Relaxed structures from a DFT study of these cases:
- dicarbonyl(methylcyclopentadienyl)(nitrosyl)molybdenum adsorbed on a full inhibitor layer of acetylacetone (enol) (bound by Hacac → C5H7O2* + ½ H2; 3.4 per nm²) on bare TiN(100)
- the reaction Mo(MeCp)(CO)2(NO) → O* + C8H7MoNO2* (Mo(MeCp)(CO)2(NO) = dicarbonyl(methylcyclopentadienyl)(nitrosyl)molybdenum) at a full inhibitor layer of acetylacetone (enol) (bound by Hacac → C5H7O2* + ½ H2; 3.4 per nm²) on bare TiN(100)
- the reaction [C5H7O2]* + Mo(MeCp)(CO)2(NO) → [C5H7O2]Mo(MeCp)(CO)(NO)* + CO (Mo(MeCp)(CO)2(NO) = dicarbonyl(methylcyclopentadienyl)(nitrosyl)molybdenum) at a full inhibitor layer of acetylacetone (enol) (bound by Hacac → C5H7O2* + ½ H2; 3.4 per nm²) on bare TiN(100)
- dicarbonyl(methylcyclopentadienyl)(nitrosyl)molybdenum adsorbed on a full inhibitor layer of acetylacetone (enol) (bound by Hacac → C5H7O2* + ½ H2; 3.4 per nm²), less one molecule per cell, on bare TiN(100)
- the reaction Mo(MeCp)(CO)2(NO) → O* + C8H7MoNO2* (Mo(MeCp)(CO)2(NO) = dicarbonyl(methylcyclopentadienyl)(nitrosyl)molybdenum) at a full inhibitor layer of acetylacetone (enol) (bound by Hacac → C5H7O2* + ½ H2; 3.4 per nm²), less one molecule per cell, on bare TiN(100)
- the reaction Mo(MeCp)(CO)2(NO) → Mo(MeCp)(CO)2(NO)* (between the inhibitors; Mo(MeCp)(CO)2(NO) = dicarbonyl(methylcyclopentadienyl)(nitrosyl)molybdenum) at a full inhibitor layer of acetylacetone (enol) (bound by Hacac → C5H7O2* + ½ H2; 3.4 per nm²), less one molecule per cell, on bare TiN(100)
- the reaction [C5H7O2]* + Mo(MeCp)(CO)2(NO) → [C5H7O2]Mo(MeCp)(CO)(NO)* + CO (Mo(MeCp)(CO)2(NO) = dicarbonyl(methylcyclopentadienyl)(nitrosyl)molybdenum) at a full inhibitor layer of acetylacetone (enol) (bound by Hacac → C5H7O2* + ½ H2; 3.4 per nm²), less one molecule per cell, on bare TiN(100)

They can include metastable forms and reference structures, such as a clean host or a free molecule. Learned potentials proposed many of the starting structures, and made any amorphous part.

A slab (C33H42MoN81O13Ti80), relaxed in r2SCAN+rVV10 with the first 80 atoms held:
250
Lattice="13.3585 0 0 0 13.3585 0 0 0 30" pbc="T T F"
N 0 0 6
N 6.679 0 6
Ti 4.676 0.668 6
Ti 11.355 0.668 6
N 2.672 1.336 6
N 9.351 1.336 6
Ti 0.668 2.004 6
Ti 7.347 2.004 6
N 5.343 2.672 6
N 12.023 2.672 6
Ti 3.34 3.34 6
Ti 10.019 3.34 6
N 1.336 4.008 6
N 8.015 4.008 6
Ti 6.011 4.676 6
Ti 12.691 4.676 6
N 4.008 5.343 6
N 10.687 5.343 6
Ti 2.004 6.011 6
Ti 8.683 6.011 6
N 0 6.679 6
N 6.679 6.679 6
Ti 4.676 7.347 6
Ti 11.355 7.347 6
N 2.672 8.015 6
N 9.351 8.015 6
Ti 0.668 8.683 6
Ti 7.347 8.683 6
N 5.343 9.351 6
N 12.023 9.351 6
Ti 3.34 10.019 6
Ti 10.019 10.019 6
N 1.336 10.687 6
N 8.015 10.687 6
Ti 6.011 11.355 6
Ti 12.691 11.355 6
N 4.008 12.023 6
N 10.687 12.023 6
Ti 2.004 12.691 6
Ti 8.683 12.691 6
Ti 0 0 8.112
Ti 6.679 0 8.112
N 4.676 0.668 8.112
N 11.355 0.668 8.112
Ti 2.672 1.336 8.112
Ti 9.351 1.336 8.112
N 0.668 2.004 8.112
N 7.347 2.004 8.112
Ti 5.343 2.672 8.112
Ti 12.023 2.672 8.112
N 3.34 3.34 8.112
N 10.019 3.34 8.112
Ti 1.336 4.008 8.112
Ti 8.015 4.008 8.112
N 6.011 4.676 8.112
N 12.691 4.676 8.112
Ti 4.008 5.343 8.112
Ti 10.687 5.343 8.112
N 2.004 6.011 8.112
N 8.683 6.011 8.112
Ti 0 6.679 8.112
Ti 6.679 6.679 8.112
N 4.676 7.347 8.112
N 11.355 7.347 8.112
Ti 2.672 8.015 8.112
Ti 9.351 8.015 8.112
N 0.668 8.683 8.112
N 7.347 8.683 8.112
Ti 5.343 9.351 8.112
Ti 12.023 9.351 8.112
N 3.34 10.019 8.112
N 10.019 10.019 8.112
Ti 1.336 10.687 8.112
Ti 8.015 10.687 8.112
N 6.011 11.355 8.112
N 12.691 11.355 8.112
Ti 4.008 12.023 8.112
Ti 10.687 12.023 8.112
N 2.004 12.691 8.112
N 8.683 12.691 8.112
N 13.357 0.001 10.237
Ti 4.651 0.648 10.208
Ti 11.319 0.666 10.218
Ti 0.696 2.017 10.219
Ti 7.387 2.009 10.221
N 5.346 2.666 10.226
N 12.017 2.681 10.238
Ti 3.306 3.327 10.211
Ti 9.985 3.367 10.243
Ti 6.045 4.679 10.208
Ti 12.691 4.703 10.241
N 4.007 5.348 10.239
Ti 1.975 6.015 10.224
Ti 8.687 6.045 10.247
N 6.671 6.677 10.246
Ti 4.675 7.398 10.226
N 9.35 8.024 10.25
Ti 0.686 8.673 10.242
Ti 7.353 8.678 10.248
N 5.343 9.348 10.217
N 12.032 9.351 10.243
Ti 3.347 10.018 10.25
Ti 10.002 10.014 10.231
Ti 6.012 11.295 10.242
Ti 12.688 11.338 10.232
Ti 2.022 12.674 10.221
Ti 8.701 12.662 10.228
N 6.683 13.344 10.248
N 2.673 1.327 10.252
N 9.352 1.335 10.259
N 1.324 4.014 10.259
N 8.014 4.019 10.27
N 10.68 5.358 10.272
N 13.345 6.688 10.276
Ti 11.338 7.367 10.259
N 2.671 8.013 10.269
N 1.339 10.684 10.274
N 8.017 10.677 10.266
N 4.021 12.011 10.269
N 10.695 12.022 10.265
Ti 0.012 0.002 12.208
Ti 5.349 2.661 12.19
Ti 12.016 2.689 12.208
Ti 3.998 5.33 12.201
N 7.298 8.61 12.221
N 10.084 10.064 12.224
Ti 6.698 13.344 12.215
N 4.707 0.67 12.283
N 11.38 0.689 12.314
N 0.65 1.988 12.335
N 7.329 1.983 12.341
N 3.358 3.341 12.318
N 10.022 3.361 12.344
N 5.976 4.65 12.296
N 12.662 4.672 12.324
N 2.012 5.994 12.301
N 8.669 6.042 12.282
N 4.651 7.311 12.302
N 11.345 7.371 12.307
N 0.68 8.684 12.283
Ti 12.009 9.361 12.33
N 3.331 10.021 12.288
N 6.044 11.376 12.317
N 12.708 11.38 12.326
N 1.998 12.699 12.306
N 8.669 12.67 12.334
Ti 2.67 1.346 12.369
Ti 9.34 1.353 12.383
Ti 1.342 3.991 12.405
Ti 7.994 3.981 12.427
Ti 10.635 5.409 12.368
Ti 0.013 6.649 12.44
Ti 6.682 6.66 12.382
Ti 2.659 8.002 12.433
Ti 3.996 12.046 12.396
Ti 10.691 12.066 12.423
Ti 8.073 10.611 12.546
Ti 1.348 10.69 12.45
Ti 5.325 9.353 12.745
Ti 9.301 8.163 12.767
N 8.534 9.602 14.121
O 6.715 6.523 14.307
O 2.936 1.31 14.367
O 9.523 1.274 14.358
O 1.238 3.946 14.362
O 7.857 3.961 14.411
O 0.013 6.544 14.401
O 2.586 7.941 14.391
O 5.31 9.401 14.378
O 1.527 10.705 14.398
O 4.141 12.149 14.37
O 10.749 12.081 14.41
O 10.347 5.844 14.527
O 12.31 9.273 14.457
C 9.871 6.95 14.735
C 11.163 9.07 14.749
H 11.608 3.259 14.894
H 5.009 3.431 14.941
C 3.911 1.598 15.128
C 10.41 1.529 15.228
H 3.276 3.648 15.21
H 9.941 3.628 15.244
H 6.535 11.345 15.306
C 4.858 12.658 15.286
H 0.492 1.733 15.514
C 4.137 3.045 15.484
C 10.749 2.958 15.51
C 0.682 3.858 15.506
C 6.443 6.297 15.523
Mo 9.461 8.669 15.506
C 11.262 12.567 15.467
C 4.801 0.652 15.647
C 7.434 4.011 15.607
C 13.234 6.217 15.616
C 2.565 8.179 15.635
C 1.997 10.629 15.579
H 13.007 11.403 15.628
H 4.802 7.578 15.655
H 1.834 12.761 15.78
C 11.124 0.532 15.894
H 7.651 1.895 15.851
C 5.802 11.753 16.01
C 0.064 4.926 16.137
H 3.172 6.158 16.067
C 0.758 2.532 16.209
C 6.792 5.113 16.179
C 5.696 7.364 16.229
H 6.245 8.298 16.155
C 2.399 9.447 16.204
C 12.158 11.674 16.257
H 5.508 0.994 16.389
H 11.792 7.52 16.418
H 0.038 8.206 16.357
H 5.247 10.876 16.352
C 2.037 11.891 16.404
H 1.78 2.33 16.535
C 7.63 2.791 16.47
H 11.068 3.106 16.543
H 4.378 3.163 16.543
H 11.648 10.743 16.477
C 2.721 7.009 16.575
C 12.846 7.291 16.574
H 11.728 0.834 16.739
H 6.302 12.26 16.835
H 1.749 6.696 16.945
H 3.017 12.005 16.868
H 8.588 2.853 16.993
H 0.103 2.503 17.079
H 7.189 9.945 17.082
H 6.851 2.719 17.228
H 13.113 4.776 17.165
H 6.486 5.019 17.214
H 1.309 11.837 17.215
H 12.495 12.147 17.176
H 5.465 7.109 17.261
H 2.596 9.52 17.267
C 8.121 9.468 17.333
H 9.571 11.158 17.273
H 3.316 7.285 17.444
C 9.381 10.105 17.421
H 10.51 5.906 17.45
H 12.996 6.989 17.608
H 7.569 7.322 17.639
C 8.318 8.091 17.598
C 10.343 9.105 17.759
C 9.685 7.862 17.884
H 11.397 9.271 17.922
C 10.234 6.532 18.303
H 9.478 5.99 18.875
H 11.115 6.647 18.935

A slab (C33H42MoN81O13Ti80), relaxed in r2SCAN+rVV10 with the first 80 atoms held:
250
Lattice="13.3585 0 0 0 13.3585 0 0 0 30" pbc="T T F"
N 0 0 6
N 6.679 0 6
Ti 4.676 0.668 6
Ti 11.355 0.668 6
N 2.672 1.336 6
N 9.351 1.336 6
Ti 0.668 2.004 6
Ti 7.347 2.004 6
N 5.343 2.672 6
N 12.023 2.672 6
Ti 3.34 3.34 6
Ti 10.019 3.34 6
N 1.336 4.008 6
N 8.015 4.008 6
Ti 6.011 4.676 6
Ti 12.691 4.676 6
N 4.008 5.343 6
N 10.687 5.343 6
Ti 2.004 6.011 6
Ti 8.683 6.011 6
N 0 6.679 6
N 6.679 6.679 6
Ti 4.676 7.347 6
Ti 11.355 7.347 6
N 2.672 8.015 6
N 9.351 8.015 6
Ti 0.668 8.683 6
Ti 7.347 8.683 6
N 5.343 9.351 6
N 12.023 9.351 6
Ti 3.34 10.019 6
Ti 10.019 10.019 6
N 1.336 10.687 6
N 8.015 10.687 6
Ti 6.011 11.355 6
Ti 12.691 11.355 6
N 4.008 12.023 6
N 10.687 12.023 6
Ti 2.004 12.691 6
Ti 8.683 12.691 6
Ti 0 0 8.112
Ti 6.679 0 8.112
N 4.676 0.668 8.112
N 11.355 0.668 8.112
Ti 2.672 1.336 8.112
Ti 9.351 1.336 8.112
N 0.668 2.004 8.112
N 7.347 2.004 8.112
Ti 5.343 2.672 8.112
Ti 12.023 2.672 8.112
N 3.34 3.34 8.112
N 10.019 3.34 8.112
Ti 1.336 4.008 8.112
Ti 8.015 4.008 8.112
N 6.011 4.676 8.112
N 12.691 4.676 8.112
Ti 4.008 5.343 8.112
Ti 10.687 5.343 8.112
N 2.004 6.011 8.112
N 8.683 6.011 8.112
Ti 0 6.679 8.112
Ti 6.679 6.679 8.112
N 4.676 7.347 8.112
N 11.355 7.347 8.112
Ti 2.672 8.015 8.112
Ti 9.351 8.015 8.112
N 0.668 8.683 8.112
N 7.347 8.683 8.112
Ti 5.343 9.351 8.112
Ti 12.023 9.351 8.112
N 3.34 10.019 8.112
N 10.019 10.019 8.112
Ti 1.336 10.687 8.112
Ti 8.015 10.687 8.112
N 6.011 11.355 8.112
N 12.691 11.355 8.112
Ti 4.008 12.023 8.112
Ti 10.687 12.023 8.112
N 2.004 12.691 8.112
N 8.683 12.691 8.112
N 0.004 0.005 10.237
N 6.675 0.002 10.231
Ti 4.641 0.666 10.232
Ti 11.323 0.652 10.224
Ti 0.696 2.014 10.224
Ti 7.362 1.998 10.23
N 5.338 2.674 10.239
N 12.025 2.67 10.236
Ti 3.313 3.336 10.249
Ti 10.013 3.337 10.238
N 8.011 4.003 10.249
Ti 6.016 4.694 10.222
Ti 12.706 4.691 10.233
N 10.687 5.336 10.237
Ti 1.987 6.019 10.244
Ti 8.678 6.002 10.21
N 6.675 6.681 10.248
Ti 11.373 7.323 10.225
Ti 4.661 7.351 10.24
N 9.361 8.019 10.234
Ti 0.694 8.671 10.236
Ti 7.343 8.66 10.202
N 12.031 9.346 10.238
N 5.34 9.352 10.237
Ti 3.323 10.028 10.232
Ti 10.029 10.049 10.218
N 8.012 10.689 10.237
Ti 5.993 11.365 10.22
Ti 12.704 11.352 10.212
Ti 2.034 12.686 10.227
Ti 8.708 12.704 10.213
N 2.67 1.337 10.275
N 9.349 1.34 10.266
N 1.333 4.014 10.266
N 4.001 5.343 10.253
N 0.002 6.683 10.274
N 2.675 8.015 10.278
N 1.336 10.687 10.259
N 4.011 12.02 10.265
N 10.696 12.02 10.25
Ti 6.676 0 12.212
Ti 5.325 2.679 12.227
Ti 12.005 2.659 12.219
Ti 9.35 8.022 12.21
Ti 5.357 9.345 12.22
Ti 12.021 9.357 12.219
Ti 8.027 10.687 12.215
Ti 0 13.353 12.208
N 4.688 0.679 12.345
N 11.377 0.674 12.339
N 0.651 1.996 12.319
N 7.329 2.003 12.35
Ti 8.001 3.994 12.265
N 6.01 4.674 12.331
N 12.668 4.668 12.303
Ti 10.673 5.346 12.31
Ti 4.023 5.369 12.258
N 2.017 6.01 12.329
N 8.685 6.014 12.306
N 11.339 7.368 12.335
N 0.653 8.691 12.314
N 7.364 8.711 12.317
N 3.358 10.009 12.311
N 6.041 11.346 12.341
N 12.691 11.362 12.295
N 1.995 12.697 12.304
N 8.67 12.668 12.3
Ti 9.345 1.333 12.405
N 10.012 3.328 12.365
N 3.346 3.351 12.373
Ti 1.339 3.993 12.397
Ti 0.001 6.677 12.43
Ti 6.723 6.669 12.358
N 4.688 7.353 12.352
N 10.013 10.004 12.355
Ti 1.346 10.7 12.409
Ti 4.014 12.024 12.421
Ti 10.708 12.039 12.382
Ti 2.663 1.314 12.455
Ti 2.66 8.038 12.462
O 1.311 10.739 14.342
O 9.273 0.949 14.404
O 1.038 4.094 14.397
O 10.574 5.367 14.385
O 13.287 6.712 14.429
O 6.869 6.826 14.377
O 2.537 8.097 14.444
O 10.841 11.903 14.416
O 4.083 12.021 14.372
O 2.573 1.212 14.481
H 5.075 2.372 14.621
H 6.409 0.239 14.656
H 11.807 2.587 14.672
H 0.042 1.78 14.868
H 4.901 8.67 14.87
C 8.519 0.211 15.119
H 3.752 3.457 15.098
C 5.855 6.8 15.141
C 12.75 2.565 15.249
C 0.052 3.919 15.182
O 6.964 4.043 15.153
N 9.75 4.936 15.175
H 7.067 1.767 15.268
C 4.778 3.172 15.311
C 5.715 4.332 15.259
C 7.118 0.686 15.374
C 5.172 5.609 15.413
C 10.089 11.653 15.404
C 12.771 6.274 15.505
H 11.172 7.65 15.636
C 2.084 8.185 15.629
C 1.155 10.525 15.582
C 4.19 12.267 15.612
C 2.802 1.01 15.716
C 5.416 8.121 15.671
C 8.913 12.36 15.699
H 4.168 5.667 15.804
H 12.964 11.957 15.821
C 12.85 4.948 15.942
H 2.123 6.065 15.885
H 11.406 10.059 15.934
H 5.903 11.031 15.881
H 6.303 8.684 15.955
C 1.52 9.332 16.212
H 12.422 2.33 16.264
H 4.828 2.696 16.297
H 1.994 2.921 16.306
C 11.955 7.257 16.289
H 9.691 9.726 16.256
C 10.471 10.493 16.282
C 3.602 13.354 16.259
H 6.752 0.367 16.352
C 4.992 11.292 16.423
C 0.502 11.633 16.356
H 1.19 12.482 16.394
Mo 8.583 4.546 16.452
C 2.179 6.96 16.503
H 4.73 8.053 16.511
H 8.263 11.939 16.457
H 12.588 8.1 16.578
H 4.412 10.374 16.552
C 2.15 1.93 16.723
H 12.156 4.67 16.725
C 8.366 6.432 16.742
H 1.174 1.528 17.009
O 8.378 7.561 17.041
H 3.12 6.952 17.061
H 9.096 1.524 17.156
H 11.492 6.817 17.17
H 1.374 6.935 17.237
H 3.733 0.027 17.333
H 1.273 9.253 17.264
H 10.576 10.801 17.325
H 0.245 11.34 17.374
H 5.246 11.682 17.408
H 2.748 2.002 17.631
H 6.639 2.426 17.75
C 8.853 2.449 17.654
C 7.569 2.918 17.992
H 10.863 3.371 17.999
C 9.788 3.445 18.076
C 7.687 4.176 18.632
C 9.085 4.51 18.711
O 6.116 9.018 18.939
H 6.879 4.778 19.02
H 10.704 5.831 19.182
C 6.18 7.919 19.176
H 9.106 6.546 19.405
C 9.682 5.625 19.503
H 9.713 5.36 20.564

A slab (C32H42MoN81O12Ti80), relaxed in r2SCAN+rVV10 with the first 80 atoms held:
248
Lattice="13.3585 0 0 0 13.3585 0 0 0 30" pbc="T T F"
N 0 0 6
N 6.679 0 6
Ti 4.676 0.668 6
Ti 11.355 0.668 6
N 2.672 1.336 6
N 9.351 1.336 6
Ti 0.668 2.004 6
Ti 7.347 2.004 6
N 5.343 2.672 6
N 12.023 2.672 6
Ti 3.34 3.34 6
Ti 10.019 3.34 6
N 1.336 4.008 6
N 8.015 4.008 6
Ti 6.011 4.676 6
Ti 12.691 4.676 6
N 4.008 5.343 6
N 10.687 5.343 6
Ti 2.004 6.011 6
Ti 8.683 6.011 6
N 0 6.679 6
N 6.679 6.679 6
Ti 4.676 7.347 6
Ti 11.355 7.347 6
N 2.672 8.015 6
N 9.351 8.015 6
Ti 0.668 8.683 6
Ti 7.347 8.683 6
N 5.343 9.351 6
N 12.023 9.351 6
Ti 3.34 10.019 6
Ti 10.019 10.019 6
N 1.336 10.687 6
N 8.015 10.687 6
Ti 6.011 11.355 6
Ti 12.691 11.355 6
N 4.008 12.023 6
N 10.687 12.023 6
Ti 2.004 12.691 6
Ti 8.683 12.691 6
Ti 0 0 8.112
Ti 6.679 0 8.112
N 4.676 0.668 8.112
N 11.355 0.668 8.112
Ti 2.672 1.336 8.112
Ti 9.351 1.336 8.112
N 0.668 2.004 8.112
N 7.347 2.004 8.112
Ti 5.343 2.672 8.112
Ti 12.023 2.672 8.112
N 3.34 3.34 8.112
N 10.019 3.34 8.112
Ti 1.336 4.008 8.112
Ti 8.015 4.008 8.112
N 6.011 4.676 8.112
N 12.691 4.676 8.112
Ti 4.008 5.343 8.112
Ti 10.687 5.343 8.112
N 2.004 6.011 8.112
N 8.683 6.011 8.112
Ti 0 6.679 8.112
Ti 6.679 6.679 8.112
N 4.676 7.347 8.112
N 11.355 7.347 8.112
Ti 2.672 8.015 8.112
Ti 9.351 8.015 8.112
N 0.668 8.683 8.112
N 7.347 8.683 8.112
Ti 5.343 9.351 8.112
Ti 12.023 9.351 8.112
N 3.34 10.019 8.112
N 10.019 10.019 8.112
Ti 1.336 10.687 8.112
Ti 8.015 10.687 8.112
N 6.011 11.355 8.112
N 12.691 11.355 8.112
Ti 4.008 12.023 8.112
Ti 10.687 12.023 8.112
N 2.004 12.691 8.112
N 8.683 12.691 8.112
N 0.004 0.005 10.237
N 6.674 0.002 10.23
Ti 4.641 0.666 10.232
Ti 11.323 0.652 10.225
Ti 0.696 2.014 10.224
Ti 7.363 1.998 10.229
N 5.338 2.675 10.239
N 12.025 2.67 10.236
Ti 3.313 3.336 10.248
Ti 10.013 3.337 10.239
N 8.012 4.003 10.25
Ti 6.017 4.694 10.222
Ti 12.706 4.691 10.233
N 10.687 5.336 10.237
Ti 1.987 6.019 10.244
Ti 8.677 6.002 10.211
N 6.675 6.681 10.249
Ti 11.373 7.323 10.226
Ti 4.662 7.351 10.241
N 9.361 8.018 10.234
Ti 0.694 8.671 10.236
Ti 7.343 8.659 10.203
N 12.031 9.346 10.238
N 5.34 9.352 10.238
Ti 3.323 10.028 10.231
Ti 10.029 10.048 10.218
N 8.012 10.688 10.237
Ti 5.993 11.365 10.22
Ti 12.704 11.352 10.211
N 10.696 12.02 10.25
Ti 2.034 12.686 10.227
Ti 8.708 12.704 10.212
N 2.67 1.337 10.275
N 9.349 1.34 10.266
N 1.333 4.014 10.265
N 4.002 5.343 10.254
N 0.002 6.683 10.274
N 2.676 8.015 10.278
N 1.337 10.687 10.259
N 4.011 12.02 10.264
Ti 6.676 0 12.212
Ti 5.325 2.679 12.226
Ti 12.005 2.659 12.22
Ti 9.35 8.022 12.211
Ti 5.357 9.345 12.221
Ti 12.02 9.357 12.219
Ti 8.027 10.687 12.215
Ti 0 13.353 12.208
N 4.688 0.68 12.344
N 11.377 0.673 12.341
N 0.651 1.996 12.319
N 7.329 2.003 12.349
Ti 8.002 3.993 12.265
N 6.01 4.673 12.333
N 12.669 4.669 12.303
Ti 10.673 5.347 12.311
Ti 4.022 5.368 12.257
N 2.018 6.01 12.329
N 8.686 6.013 12.305
N 11.339 7.368 12.335
N 0.653 8.691 12.314
N 7.363 8.71 12.319
N 3.358 10.01 12.31
N 6.04 11.347 12.341
N 12.691 11.362 12.295
N 1.995 12.698 12.303
N 8.669 12.667 12.296
Ti 9.344 1.331 12.405
N 10.012 3.328 12.366
N 3.346 3.352 12.374
Ti 1.339 3.994 12.395
Ti 0.002 6.678 12.43
Ti 6.722 6.668 12.359
N 4.689 7.352 12.356
N 10.013 10.003 12.354
Ti 1.346 10.7 12.409
Ti 4.013 12.025 12.418
Ti 10.708 12.039 12.381
Ti 2.663 1.316 12.455
Ti 2.662 8.038 12.46
O 1.31 10.741 14.341
O 9.263 0.935 14.403
O 1.041 4.095 14.396
O 10.572 5.378 14.387
O 13.291 6.714 14.43
O 6.887 6.816 14.384
O 2.545 8.107 14.443
O 10.835 11.896 14.414
O 4.074 12.027 14.368
O 2.571 1.216 14.482
H 6.388 0.22 14.638
H 5.065 2.374 14.625
H 11.807 2.592 14.67
H 0.041 1.782 14.861
H 4.849 8.621 14.978
C 8.5 0.19 15.103
H 3.755 3.466 15.12
C 12.751 2.567 15.245
C 0.054 3.92 15.181
O 6.974 4.02 15.165
N 9.755 4.934 15.178
C 5.891 6.791 15.168
H 7.05 1.747 15.251
C 4.78 3.17 15.325
C 5.728 4.322 15.275
C 7.099 0.667 15.355
C 5.198 5.602 15.435
C 10.07 11.632 15.389
C 12.776 6.275 15.506
H 11.176 7.649 15.638
C 2.09 8.191 15.628
C 1.147 10.524 15.58
C 4.17 12.262 15.61
C 2.793 1.01 15.717
C 5.469 8.107 15.725
C 8.888 12.332 15.673
H 4.197 5.667 15.832
H 12.939 11.938 15.814
C 12.854 4.949 15.942
H 2.14 6.071 15.881
H 6.363 8.702 15.902
H 11.359 10.009 15.891
H 5.873 11.014 15.878
C 1.515 9.333 16.21
H 6.734 0.347 16.333
H 12.425 2.329 16.259
H 4.833 2.684 16.306
H 1.988 2.922 16.308
C 11.959 7.257 16.291
H 9.65 9.73 16.295
C 10.451 10.473 16.269
C 3.583 13.346 16.26
C 4.959 11.273 16.417
C 0.48 11.626 16.351
H 8.23 11.905 16.422
H 1.157 12.483 16.387
Mo 8.604 4.511 16.456
C 2.197 6.967 16.5
H 4.372 10.359 16.529
H 4.887 8.029 16.641
H 12.592 8.1 16.58
C 2.142 1.931 16.724
H 12.161 4.671 16.726
C 8.36 6.388 16.795
H 1.167 1.529 17.012
H 3.144 6.965 17.047
H 9.127 1.475 17.1
O 8.356 7.506 17.128
H 11.497 6.816 17.172
H 1.4 6.938 17.242
H 3.706 0.013 17.336
H 1.267 9.251 17.262
H 10.613 10.799 17.3
H 0.226 11.332 17.369
H 5.208 11.65 17.409
H 2.742 2.002 17.632
C 8.893 2.392 17.618
H 6.682 2.368 17.76
H 10.911 3.306 17.94
C 7.617 2.855 17.99
C 9.838 3.379 18.039
C 7.751 4.1 18.651
C 9.15 4.434 18.707
H 6.95 4.69 19.071
H 10.783 5.74 19.163
H 9.195 6.456 19.443
C 9.769 5.532 19.506
H 9.829 5.243 20.56
